Relaxed surfaces of Mg3TeSe2 (Cc)

Miller indices refer to the conventional cell with roughly a = 7.6 Å, b = 13.1 Å, c = 7.5 Å, beta = 109.3°. A slab's termination, or an adsorbate's site, needn't be the most stable one. Unless it was free, the lattice is the bulk crystal's, which may come from another functional.

A (13-3) slab (30 Mg, 20 Se and 10 Te atoms), relaxed in r2SCAN+rVV10 with the first 12 atoms held:
60
Lattice="12.9275 0 0 -4.3198 12.201 0 0 0 23.1936" pbc="T T F"
Mg 0.652 6.683 11.465
Mg 0.645 0.505 11.586
Mg 4.867 0.76 11.575
Mg 9.418 0.783 11.607
Te 7.112 5.245 11.561
Se -1.491 5.251 11.586
Se 2.838 5.302 11.628
Mg 4.873 6.877 11.586
Se 7.085 11.322 11.572
Se -1.485 11.367 11.596
Te 2.832 11.395 11.596
Mg 9.4 6.807 11.729
Te 2.851 5.186 7.021
Te 2.805 11.288 6.958
Se 7.131 5.098 7.178
Se -1.525 5.151 7.229
Se -1.449 11.238 7.245
Se 7.084 11.239 7.234
Mg 0.674 0.119 7.69
Mg 4.886 0.407 7.729
Mg 9.249 6.292 7.69
Mg 0.551 6.449 7.703
Mg 9.372 0.378 7.753
Mg 5.119 6.458 7.758
Mg 7.132 3.635 9.264
Mg 2.799 9.763 9.28
Te 0.671 2.228 9.421
Mg 11.335 3.827 9.396
Se 0.669 8.29 9.441
Te 9.289 8.376 9.446
Mg -1.345 9.923 9.419
Mg 6.985 9.91 9.396
Se 4.963 2.246 9.469
Se 9.302 2.241 9.469
Mg 2.932 3.849 9.451
Se 4.944 8.332 9.459
Se 4.963 2.222 13.703
Se 9.291 2.253 13.714
Te 0.661 8.298 13.729
Se 4.983 8.338 13.712
Mg 7.107 9.817 13.731
Te 0.666 2.232 13.767
Mg 2.94 3.826 13.786
Mg 11.33 3.835 13.787
Se 9.278 8.384 13.752
Mg -1.569 9.932 13.781
Mg 7.114 3.646 13.867
Mg 2.923 9.877 13.946
Mg 4.974 0.292 15.353
Mg 9.227 0.395 15.437
Mg 4.923 6.474 15.43
Mg 0.664 6.221 15.486
Mg 9.349 6.516 15.474
Mg 0.751 0.239 15.615
Se -1.539 5.164 15.948
Se 2.868 5.16 15.947
Se -1.422 11.245 15.952
Se 2.801 11.387 15.985
Te 7.139 5.134 16.216
Te 7.065 11.131 16.182
